Relaxed structures from a DFT study of these cases:
- a Ga dangling bond (backed by three N) with added OH near the interface of SiO2 on the polar faces of GaN
- a Ga dangling bond (backed by three N) near the interface of SiO2 on the polar faces of GaN

They can include metastable forms and reference structures, such as a clean host or a free molecule. Learned potentials proposed many of the starting structures, and made any amorphous part.

A periodic cell (Ga79H6N75O74Si33, charge +1, net moment 1 μB), relaxed in r2SCAN:
267
Lattice="11.4786 0 0 -0.4415 11.4701 0 0.483 -0.349 25.1699" pbc="T T T"
N 2.302 8.852 0.43
N 8.458 7.207 0.511
N 4.593 11.117 0.604
N 9.379 4.187 0.697
N 6.248 4.888 0.742
N 3.222 5.738 0.714
N 0.116 6.485 0.711
N 5.409 8.016 0.683
N 1.888 0.465 0.843
N 1.007 3.473 0.846
N 10.708 9.567 0.825
N 7.72 10.36 0.845
N 10.313 1.192 0.902
N 7.195 1.931 0.895
N 4.105 2.726 0.959
Ga 10.252 7.739 1.25
Ga 4.069 9.35 1.213
Ga 3.716 0.886 1.347
Ga 8.015 5.438 1.266
Ga 1.877 7.067 1.258
Ga 7.197 8.553 1.321
Ga 1.027 10.093 1.312
Ga 6.758 0.118 1.385
Ga 8.976 2.436 1.432
Ga 2.759 4.001 1.433
Ga 11.12 4.745 1.357
Ga 4.996 6.209 1.369
Ga 0.562 1.708 1.495
Ga 5.876 3.191 1.518
Ga 9.454 10.894 1.492
N 1.894 7.05 3.246
N 10.247 7.779 3.243
N 4.087 9.321 3.217
N 6.748 0.124 3.345
N 3.674 0.894 3.329
N 11.143 4.727 3.318
N 8.055 5.498 3.256
N 4.982 6.26 3.311
N 7.186 8.54 3.277
N 1.018 10.074 3.278
N 0.58 1.681 3.417
N 8.948 2.44 3.387
N 5.864 3.194 3.433
N 2.763 3.981 3.368
N 9.415 10.85 3.417
Ga 3.211 5.774 3.942
Ga 0.116 6.525 3.899
Ga 8.503 7.264 3.931
Ga 5.409 8.054 3.915
Ga 2.344 8.819 3.925
Ga 10.739 9.544 3.941
Ga 1.908 0.38 3.961
Ga 10.285 1.174 4.022
Ga 7.187 1.904 4.005
Ga 4.08 2.682 3.997
Ga 0.995 3.477 3.992
Ga 9.372 4.242 3.958
Ga 6.312 5 3.974
Ga 7.633 10.319 3.966
Ga 4.54 11.083 3.955
N 1.889 0.382 5.919
N 7.169 1.917 5.944
N 0.993 3.462 5.926
N 9.366 4.245 5.913
N 6.3 5.002 5.924
N 3.224 5.764 5.894
N 0.122 6.522 5.879
N 8.499 7.277 5.898
N 5.42 8.052 5.891
N 2.345 8.829 5.894
N 10.743 9.559 5.899
N 7.631 10.325 5.924
N 4.54 11.091 5.923
N 10.283 1.165 5.972
N 4.072 2.693 5.951
Ga 8.934 2.452 6.536
Ga 2.745 3.993 6.549
Ga 11.143 4.729 6.525
Ga 1.901 7.04 6.5
Ga 10.264 7.793 6.527
Ga 9.409 10.821 6.542
Ga 6.75 0.13 6.564
Ga 3.646 0.893 6.553
Ga 0.591 1.673 6.566
Ga 5.853 3.216 6.551
Ga 8.049 5.508 6.585
Ga 4.981 6.274 6.561
Ga 7.182 8.55 6.562
Ga 4.108 9.313 6.566
Ga 1.01 10.083 6.57
N 1.925 7.043 8.439
N 6.76 0.136 8.524
N 3.637 0.898 8.508
N 0.604 1.669 8.53
N 8.916 2.451 8.466
N 5.839 3.225 8.502
N 2.713 4.005 8.495
N 11.136 4.708 8.474
N 4.99 6.272 8.529
N 10.253 7.799 8.486
N 7.19 8.558 8.53
N 4.123 9.314 8.549
N 9.431 10.81 8.496
N 8.027 5.504 8.553
N 1.011 10.091 8.556
Ga 10.265 1.172 9.017
Ga 0.144 6.514 8.979
Ga 7.16 1.945 9.131
Ga 4.047 2.722 9.063
Ga 9.367 4.215 9.13
Ga 2.333 8.802 9.13
Ga 4.543 11.132 9.125
Ga 1.903 0.396 9.233
Ga 0.973 3.458 9.194
Ga 6.26 4.979 9.236
Ga 3.223 5.759 9.155
Ga 8.5 7.281 9.188
Ga 5.457 8.026 9.203
Ga 10.74 9.543 9.206
Ga 7.669 10.34 9.165
N 0.196 6.526 10.85
N 10.229 1.188 10.895
N 3.977 2.761 10.946
N 7.118 1.957 11.082
N 9.348 4.206 11.072
N 3.24 5.757 11.089
N 2.369 8.808 11.104
N 7.735 10.369 11.113
N 4.529 11.155 11.11
N 0.895 3.441 11.233
N 8.488 7.269 11.159
N 5.479 8.053 11.228
N 1.924 0.406 11.302
N 6.201 4.955 11.253
N 10.783 9.488 11.253
Ga 4.134 9.351 11.489
Ga 11.094 4.852 11.623
Ga 1.892 7.01 11.634
Ga 6.795 0.161 11.708
Ga 3.744 1.052 11.748
Ga 0.424 1.575 11.723
Ga 8.914 2.415 11.67
Ga 5.71 3.117 11.728
Ga 10.317 7.607 11.67
Ga 9.528 10.912 11.679
Ga 2.717 3.999 11.816
Ga 8.005 5.453 11.768
Ga 7.266 8.622 11.885
Ga 1.076 10.045 11.938
Ga 4.92 6.279 11.973
O 10.503 6.081 13.01
O 10.97 0.33 13.185
O 4.877 2.025 13.204
H 2.806 3.917 13.335
O 1.518 6.46 13.323
O 8.928 1.974 13.428
O 6.204 11.275 13.442
O 8.123 5.295 13.566
O 7.434 8.924 13.678
O 1.471 9.678 13.669
O 4.8 6.446 13.796
H 1.698 7.051 14.069
Si 9.547 5.582 14.246
Si 9.827 0.927 14.256
Si 7.091 10.339 14.405
O 8.511 11.113 14.745
Si 4.952 2.394 14.814
O 6.031 3.626 14.878
O 10.139 4.247 14.911
O 3.587 10.566 14.946
O 3.042 7.991 14.977
Si 2.377 9.481 14.977
Si 3.976 6.661 15.17
O 9.61 6.818 15.285
O 3.492 2.837 15.352
O 2.942 5.424 15.414
O 10.591 1.691 15.456
O 5.446 1.162 15.722
O 0.98 3.533 15.663
O 6.125 10.209 15.714
Si 10.893 3.223 15.913
Si 2.509 3.97 15.969
O 7.376 5.82 16.041
Si 4.76 11.046 15.978
Si 6.762 4.299 16.169
O 1.525 9.632 16.321
Si 8.513 6.935 16.458
O 4.848 6.842 16.555
O 7.881 3.272 16.704
O 8.178 8.511 16.67
O 10.485 9.871 16.85
O 5.598 4.45 17.292
O 10.338 3.377 17.443
Si 0.472 9.608 17.524
Si 9.01 9.646 17.497
O 4.236 10.793 17.484
O 2.591 4.026 17.56
O 8.087 10.963 17.68
Si 5.276 5.942 17.867
O 9.118 6.464 17.881
Si 8.818 3.196 18.039
O 0.525 8.169 18.287
O 0.873 10.804 18.555
O 6.603 6.414 18.709
O 8.595 1.808 18.816
Si 2.731 4.851 18.928
O 4.036 5.82 18.886
Si 4.867 -0.165 19.014
Si 8 0.317 18.99
O 9.384 9.204 19.017
O 6.407 0.302 19.137
O 8.352 4.348 19.089
Si 8.14 5.957 19.077
O 1.447 5.802 19.191
O 3.967 1.167 19.258
Si 0.989 7.304 19.585
O 2.906 3.673 20.002
O 4.019 10.067 20.006
Si 1.174 -0.129 20.085
O 2.267 8.055 20.231
O 1.629 1.411 20.293
Si 3.112 2.102 20.285
O 8.128 11.074 20.337
Si 9.419 10.107 20.373
O 8.606 6.606 20.471
O 10.678 11.109 20.522
O 11.233 7.15 20.645
Si 2.865 9.384 20.936
O 1.676 10.474 21.066
Si 9.774 7.365 21.301
O 9.461 8.947 21.483
O 3.957 2.166 21.66
O 5.397 0.042 22.325
O 3.249 8.942 22.462
Si 4.833 1.467 22.795
O 9.677 6.755 22.828
O 5.728 8.952 23.399
O 4.925 4.457 23.502
O 11.071 4.576 23.535
O 1.134 7.634 23.493
O 6.04 2.245 23.563
O 9.775 2.218 23.619
O 8.374 4.414 23.623
O 2.33 5.025 23.56
O 1.127 1.187 23.725
O 6.979 6.551 23.652
O 7.792 -0.25 23.805
O 4.284 6.896 23.788
O 8.312 8.63 23.835
Si 2.291 8.697 23.769
O 9.917 10.644 23.823
Ga 5.607 10.687 23.789
O 3.713 0.995 23.935
Ga 0.765 5.89 23.916
Si 8.535 7.045 23.939
O 1.627 10.188 23.874
Si 9.798 3.76 24.041
Ga 6.618 4.023 23.962
Ga 10.86 0.886 24.094
Si 3.777 5.372 24.087
Si 5.74 7.551 24.08
Si 8.45 10.164 24.242
Si 2.31 0.267 24.251
H 7.656 1.547 25.038
H 1.5 3.072 24.992
H 11.135 9.34 24.978
H 4.665 2.403 25.114

A periodic cell (Ga79H6N75O74Si33, charge +2), relaxed in r2SCAN:
267
Lattice="11.4786 0 0 -0.4415 11.4701 0 0.483 -0.349 25.1699" pbc="T T T"
N 2.304 8.85 0.426
N 8.459 7.205 0.51
N 4.595 11.116 0.602
N 9.38 4.186 0.697
N 6.25 4.888 0.74
N 3.224 5.737 0.712
N 0.117 6.484 0.706
N 5.41 8.014 0.678
N 1.888 0.463 0.841
N 1.009 3.472 0.844
N 10.708 9.564 0.823
N 7.722 10.358 0.846
N 10.315 1.19 0.9
N 7.196 1.93 0.892
N 4.106 2.724 0.955
Ga 1.877 7.067 1.249
Ga 10.252 7.736 1.243
Ga 4.07 9.348 1.205
Ga 3.716 0.884 1.339
Ga 11.121 4.744 1.349
Ga 8.017 5.437 1.26
Ga 7.198 8.551 1.313
Ga 1.028 10.091 1.304
Ga 6.759 0.116 1.377
Ga 8.978 2.434 1.425
Ga 2.76 4.001 1.427
Ga 4.997 6.21 1.364
Ga 0.563 1.706 1.488
Ga 5.877 3.19 1.511
Ga 9.455 10.893 1.486
N 1.896 7.049 3.243
N 10.249 7.777 3.241
N 4.088 9.32 3.214
N 6.749 0.123 3.341
N 3.675 0.892 3.326
N 11.145 4.726 3.315
N 8.057 5.497 3.254
N 4.984 6.259 3.309
N 7.187 8.538 3.275
N 1.02 10.072 3.275
N 0.581 1.68 3.414
N 8.95 2.439 3.384
N 5.865 3.193 3.429
N 2.765 3.98 3.365
N 9.417 10.848 3.415
Ga 3.214 5.772 3.939
Ga 0.119 6.523 3.895
Ga 8.506 7.262 3.928
Ga 5.412 8.053 3.913
Ga 2.347 8.817 3.922
Ga 10.743 9.541 3.938
Ga 1.91 0.377 3.957
Ga 10.288 1.171 4.018
Ga 7.19 1.901 4.001
Ga 4.082 2.679 3.994
Ga 0.998 3.474 3.988
Ga 9.375 4.24 3.954
Ga 6.314 4.997 3.971
Ga 7.635 10.316 3.962
Ga 4.542 11.08 3.951
N 1.889 0.382 5.917
N 7.169 1.917 5.94
N 4.072 2.693 5.949
N 0.993 3.463 5.924
N 9.366 4.245 5.91
N 6.3 5.002 5.922
N 3.224 5.764 5.893
N 0.122 6.523 5.876
N 8.499 7.278 5.897
N 5.42 8.053 5.889
N 2.345 8.83 5.891
N 10.744 9.559 5.897
N 7.631 10.325 5.921
N 4.54 11.091 5.92
N 10.283 1.165 5.969
Ga 8.933 2.454 6.535
Ga 11.142 4.731 6.525
Ga 1.901 7.042 6.5
Ga 10.263 7.795 6.529
Ga 9.408 10.822 6.543
Ga 6.748 0.131 6.564
Ga 3.644 0.893 6.554
Ga 0.59 1.675 6.568
Ga 5.852 3.218 6.551
Ga 2.744 3.994 6.551
Ga 8.048 5.51 6.586
Ga 4.981 6.277 6.562
Ga 7.18 8.551 6.563
Ga 4.106 9.315 6.567
Ga 1.009 10.085 6.573
N 1.926 7.043 8.437
N 6.759 0.137 8.522
N 3.636 0.898 8.507
N 0.605 1.67 8.529
N 8.915 2.452 8.464
N 5.838 3.226 8.5
N 2.712 4.005 8.496
N 11.136 4.709 8.473
N 4.991 6.273 8.528
N 10.254 7.8 8.486
N 7.19 8.559 8.528
N 4.123 9.315 8.546
N 9.432 10.809 8.494
N 8.027 5.505 8.551
N 1.012 10.092 8.557
Ga 10.267 1.171 9.02
Ga 0.146 6.513 8.987
Ga 7.16 1.944 9.134
Ga 4.049 2.72 9.068
Ga 9.369 4.214 9.134
Ga 2.336 8.802 9.137
Ga 4.543 11.132 9.13
Ga 1.904 0.397 9.242
Ga 0.973 3.456 9.204
Ga 6.26 4.978 9.24
Ga 3.225 5.759 9.161
Ga 8.502 7.281 9.192
Ga 5.457 8.028 9.21
Ga 10.742 9.543 9.214
Ga 7.671 10.341 9.168
N 10.227 1.193 10.895
N 3.972 2.768 10.948
N 0.198 6.531 10.852
N 7.114 1.96 11.081
N 9.348 4.209 11.071
N 3.241 5.76 11.088
N 2.371 8.809 11.106
N 7.735 10.372 11.113
N 4.527 11.16 11.11
N 0.89 3.444 11.239
N 8.487 7.273 11.156
N 5.477 8.058 11.229
N 1.922 0.41 11.302
N 6.199 4.957 11.25
N 10.781 9.491 11.254
Ga 4.133 9.358 11.504
Ga 11.094 4.864 11.638
Ga 6.792 0.166 11.714
Ga 0.418 1.576 11.738
Ga 8.91 2.42 11.675
Ga 5.705 3.121 11.739
Ga 1.89 7.016 11.659
Ga 10.317 7.61 11.685
Ga 9.526 10.918 11.688
Ga 3.742 1.058 11.761
Ga 2.713 4.008 11.824
Ga 8.002 5.46 11.775
Ga 7.263 8.626 11.891
Ga 1.075 10.049 11.946
Ga 4.918 6.285 11.983
O 10.471 6.091 13
O 10.973 0.34 13.183
O 4.878 2.023 13.202
H 2.801 3.917 13.342
O 1.505 6.444 13.319
O 8.92 1.968 13.426
O 6.201 11.26 13.44
O 8.111 5.287 13.567
O 7.437 8.921 13.679
O 1.476 9.685 13.668
O 4.81 6.445 13.798
H 1.719 6.997 14.081
Si 9.827 0.931 14.261
Si 9.535 5.583 14.251
Si 7.093 10.335 14.412
O 8.515 11.11 14.737
Si 4.951 2.395 14.819
O 6.03 3.625 14.876
O 10.141 4.246 14.895
O 3.59 10.564 14.944
O 3.049 7.991 14.968
Si 2.38 9.478 14.98
Si 3.982 6.663 15.175
O 3.487 2.839 15.343
O 9.604 6.82 15.285
O 2.95 5.425 15.416
O 10.592 1.697 15.454
O 5.446 1.161 15.719
O 0.98 3.541 15.657
O 6.126 10.21 15.717
Si 10.894 3.231 15.91
Si 2.509 3.973 15.971
O 7.378 5.817 16.039
Si 4.759 11.045 15.981
Si 6.76 4.298 16.17
O 1.525 9.63 16.319
Si 8.511 6.936 16.463
O 4.855 6.848 16.556
O 7.88 3.27 16.703
O 8.176 8.513 16.67
O 10.484 9.868 16.849
O 5.595 4.452 17.289
O 10.336 3.388 17.436
Si 0.471 9.606 17.523
Si 9.01 9.646 17.499
O 4.234 10.796 17.486
O 2.59 4.025 17.561
O 8.089 10.963 17.679
Si 5.277 5.944 17.868
O 9.117 6.466 17.884
Si 8.818 3.197 18.037
O 0.526 8.167 18.285
O 0.871 10.801 18.555
O 6.604 6.414 18.711
O 8.604 1.808 18.814
Si 2.731 4.854 18.928
O 4.035 5.824 18.884
Si 4.87 -0.159 19.014
Si 8.003 0.32 18.988
O 9.385 9.203 19.019
O 6.409 0.31 19.134
O 8.351 4.347 19.088
Si 8.14 5.956 19.079
O 1.448 5.804 19.194
O 3.967 1.171 19.26
Si 0.99 7.306 19.584
O 2.908 3.677 20.004
O 4.025 10.074 20.011
Si 1.17 -0.128 20.083
O 2.265 8.061 20.233
O 1.621 1.416 20.284
Si 3.103 2.104 20.278
O 8.128 11.075 20.337
Si 9.416 10.107 20.373
O 8.607 6.601 20.476
O 10.678 11.105 20.529
O 11.236 7.156 20.647
Si 2.864 9.392 20.93
O 1.68 10.485 21.068
Si 9.774 7.367 21.297
O 9.453 8.947 21.487
O 3.936 2.161 21.665
O 5.421 0.056 22.316
O 3.251 8.954 22.462
Si 4.825 1.469 22.787
O 9.685 6.757 22.83
O 5.725 8.951 23.397
O 4.928 4.457 23.498
O 11.077 4.565 23.535
O 1.137 7.629 23.489
O 9.765 2.212 23.627
O 6.027 2.255 23.56
O 8.38 4.418 23.623
O 2.329 5.017 23.563
O 1.13 1.192 23.729
O 6.98 6.545 23.65
O 7.792 -0.249 23.812
O 4.287 6.891 23.781
O 8.303 8.625 23.84
Si 2.288 8.697 23.76
O 9.919 10.638 23.827
Ga 5.608 10.686 23.783
O 3.721 0.971 23.933
Ga 0.763 5.886 23.903
Si 8.538 7.041 23.932
O 1.612 10.182 23.879
Si 9.8 3.755 24.037
Ga 6.625 4.036 23.953
Ga 10.862 0.883 24.083
Si 3.775 5.37 24.083
Si 5.742 7.548 24.073
Si 2.308 0.261 24.246
Si 8.45 10.161 24.239
H 7.662 1.545 25.035
H 1.501 3.072 24.989
H 11.136 9.338 24.976
H 4.668 2.403 25.11

A periodic cell (Ga79H6N75O74Si33), relaxed in r2SCAN:
267
Lattice="11.4786 0 0 -0.4415 11.4701 0 0.483 -0.349 25.1699" pbc="T T T"
N 2.301 8.855 0.43
N 8.458 7.21 0.51
N 4.593 11.12 0.603
N 9.379 4.189 0.697
N 6.248 4.888 0.742
N 3.22 5.741 0.715
N 0.115 6.488 0.713
N 5.41 8.018 0.684
N 1.886 0.468 0.844
N 1.007 3.476 0.846
N 10.708 9.571 0.824
N 7.721 10.362 0.842
N 10.312 1.196 0.902
N 7.195 1.933 0.895
N 4.107 2.731 0.964
Ga 4.07 9.354 1.214
Ga 3.716 0.89 1.346
Ga 8.012 5.439 1.265
Ga 1.877 7.07 1.261
Ga 10.251 7.743 1.253
Ga 7.196 8.556 1.323
Ga 1.028 10.096 1.314
Ga 6.757 0.121 1.385
Ga 8.975 2.438 1.434
Ga 2.76 4.004 1.435
Ga 11.12 4.747 1.359
Ga 4.996 6.209 1.369
Ga 0.561 1.711 1.498
Ga 5.877 3.193 1.522
Ga 9.453 10.897 1.493
N 1.893 7.053 3.246
N 10.246 7.783 3.243
N 4.086 9.324 3.216
N 6.748 0.127 3.344
N 3.674 0.897 3.328
N 11.142 4.73 3.317
N 8.055 5.502 3.254
N 4.982 6.262 3.31
N 7.185 8.544 3.276
N 1.018 10.077 3.277
N 0.579 1.684 3.417
N 8.948 2.444 3.386
N 5.864 3.197 3.435
N 2.762 3.984 3.367
N 9.414 10.853 3.416
Ga 3.211 5.778 3.945
Ga 0.115 6.529 3.901
Ga 8.501 7.267 3.933
Ga 5.409 8.057 3.917
Ga 2.344 8.822 3.927
Ga 10.738 9.548 3.944
Ga 1.907 0.384 3.963
Ga 10.285 1.178 4.025
Ga 7.187 1.907 4.009
Ga 4.08 2.685 3.999
Ga 0.995 3.481 3.994
Ga 9.371 4.246 3.961
Ga 6.312 5.003 3.977
Ga 7.632 10.322 3.969
Ga 4.539 11.086 3.957
N 1.89 0.386 5.918
N 7.171 1.919 5.945
N 4.074 2.695 5.949
N 0.993 3.465 5.926
N 9.367 4.248 5.912
N 6.302 5.005 5.923
N 3.225 5.767 5.892
N 0.122 6.526 5.876
N 8.498 7.28 5.897
N 5.42 8.056 5.889
N 2.345 8.832 5.892
N 10.743 9.563 5.897
N 7.631 10.328 5.925
N 4.541 11.094 5.922
N 10.284 1.169 5.973
Ga 8.935 2.457 6.541
Ga 11.143 4.733 6.529
Ga 1.902 7.041 6.502
Ga 10.263 7.797 6.529
Ga 9.41 10.825 6.545
Ga 6.751 0.133 6.568
Ga 3.647 0.896 6.556
Ga 0.592 1.677 6.571
Ga 5.854 3.22 6.554
Ga 2.747 3.995 6.551
Ga 8.05 5.511 6.59
Ga 4.983 6.277 6.563
Ga 7.181 8.552 6.566
Ga 4.109 9.315 6.569
Ga 1.01 10.086 6.572
N 1.925 7.043 8.435
N 6.759 0.14 8.525
N 3.638 0.899 8.508
N 0.606 1.673 8.532
N 8.919 2.457 8.47
N 5.841 3.229 8.501
N 2.716 4.005 8.49
N 11.138 4.713 8.474
N 4.993 6.275 8.525
N 10.251 7.804 8.482
N 7.188 8.561 8.531
N 4.123 9.316 8.545
N 9.43 10.816 8.496
N 8.031 5.506 8.555
N 1.011 10.095 8.552
Ga 10.266 1.178 9.021
Ga 0.143 6.523 8.983
Ga 7.161 1.95 9.134
Ga 4.048 2.726 9.066
Ga 9.372 4.222 9.14
Ga 2.332 8.801 9.131
Ga 4.542 11.133 9.128
Ga 1.905 0.398 9.234
Ga 0.978 3.467 9.197
Ga 6.26 4.984 9.24
Ga 3.226 5.762 9.158
Ga 8.499 7.286 9.189
Ga 5.454 8.027 9.208
Ga 10.74 9.547 9.204
Ga 7.669 10.343 9.167
N 0.189 6.537 10.849
N 10.234 1.193 10.9
N 3.983 2.759 10.946
N 7.123 1.959 11.083
N 9.361 4.214 11.082
N 3.244 5.757 11.077
N 2.365 8.806 11.092
N 7.735 10.371 11.114
N 4.528 11.152 11.111
N 0.905 3.447 11.23
N 8.485 7.274 11.162
N 5.475 8.053 11.231
N 10.783 9.493 11.247
N 1.925 0.406 11.303
N 6.208 4.957 11.252
Ga 4.125 9.345 11.49
Ga 11.112 4.864 11.63
Ga 6.795 0.163 11.704
Ga 0.434 1.585 11.71
Ga 8.918 2.423 11.673
Ga 5.712 3.12 11.725
Ga 1.893 6.994 11.651
Ga 10.314 7.611 11.655
Ga 9.53 10.915 11.681
Ga 3.748 1.055 11.751
Ga 2.724 4.014 11.824
Ga 8.007 5.453 11.766
Ga 7.261 8.623 11.886
Ga 1.083 10.037 11.933
Ga 4.907 6.268 11.977
O 10.558 6.097 13.041
O 10.949 0.311 13.193
O 4.883 2.025 13.206
H 2.835 3.869 13.335
O 6.64 -0.184 13.44
O 8.923 1.977 13.431
O 1.77 6.457 13.352
O 8.14 5.313 13.563
O 7.43 8.934 13.679
O 1.479 9.664 13.66
O 4.81 6.387 13.801
H 1.036 6.793 13.87
Si 9.562 5.588 14.241
Si 9.816 0.923 14.259
Si 7.073 10.346 14.406
Si 4.96 2.402 14.812
O 8.487 11.124 14.769
O 6.05 3.625 14.869
O 10.141 4.25 14.917
O 3.2 8.087 15.02
Si 2.396 9.482 14.966
O 3.533 10.657 14.951
Si 3.964 6.668 15.153
O 9.624 6.819 15.293
O 3.506 2.853 15.359
O 10.592 1.689 15.453
O 2.937 5.444 15.494
O 5.464 1.182 15.734
O 0.985 3.531 15.656
O 6.09 10.209 15.703
Si 10.899 3.22 15.908
Si 2.513 3.973 15.982
O 7.397 5.804 16.046
Si 4.737 11.069 15.971
Si 6.775 4.287 16.164
O 1.512 9.6 16.301
O 4.879 6.811 16.538
Si 8.52 6.929 16.459
O 7.897 3.258 16.698
O 8.174 8.505 16.666
O 10.481 9.869 16.855
O 5.62 4.422 17.298
O 10.35 3.368 17.444
Si 0.476 9.6 17.512
Si 9.005 9.64 17.492
O 4.228 10.809 17.484
O 2.57 3.97 17.58
O 8.081 10.955 17.68
Si 5.28 5.922 17.849
O 9.121 6.467 17.887
Si 8.828 3.187 18.034
O 0.518 8.168 18.292
O 0.886 10.8 18.54
O 6.602 6.395 18.712
O 8.601 1.801 18.817
Si 2.728 4.831 18.924
O 4.036 5.794 18.866
Si 4.866 -0.164 19.015
Si 8 0.312 18.991
O 9.371 9.193 19.014
O 6.408 0.296 19.144
O 8.365 4.341 19.084
Si 8.14 5.949 19.075
O 1.448 5.793 19.179
O 3.974 1.171 19.271
Si 0.992 7.294 19.579
O 2.899 3.673 20.023
O 4.016 10.06 19.999
Si 1.18 -0.138 20.072
O 2.273 8.04 20.224
O 1.637 1.399 20.298
Si 3.117 2.102 20.3
O 8.132 11.068 20.337
Si 9.421 10.1 20.365
O 8.608 6.598 20.471
O 10.68 11.103 20.498
O 11.238 7.136 20.644
Si 2.866 9.373 20.93
O 1.667 10.452 21.055
Si 9.777 7.357 21.298
O 9.473 8.941 21.477
O 3.964 2.172 21.672
O 5.358 0.027 22.332
O 3.247 8.926 22.454
Si 4.842 1.464 22.805
O 9.675 6.753 22.827
O 5.735 8.954 23.4
O 4.921 4.462 23.506
O 11.067 4.584 23.536
O 1.126 7.645 23.5
O 6.056 2.23 23.571
O 9.781 2.224 23.613
O 8.367 4.411 23.626
O 2.328 5.039 23.558
O 1.126 1.187 23.724
O 6.98 6.559 23.65
O 7.794 -0.249 23.799
O 4.281 6.905 23.794
O 8.323 8.633 23.83
Si 2.294 8.699 23.768
O 9.918 10.648 23.821
Ga 5.607 10.692 23.78
Ga 0.762 5.897 23.92
Si 8.535 7.048 23.938
O 1.646 10.197 23.867
O 3.708 1.025 23.952
Si 9.794 3.764 24.041
Ga 6.608 3.999 23.962
Ga 10.86 0.89 24.097
Si 3.778 5.378 24.086
Si 5.74 7.554 24.082
Si 8.451 10.168 24.241
Si 2.316 0.276 24.253
H 7.648 1.551 25.038
H 1.501 3.074 24.992
H 11.135 9.342 24.977
H 4.668 2.407 25.119
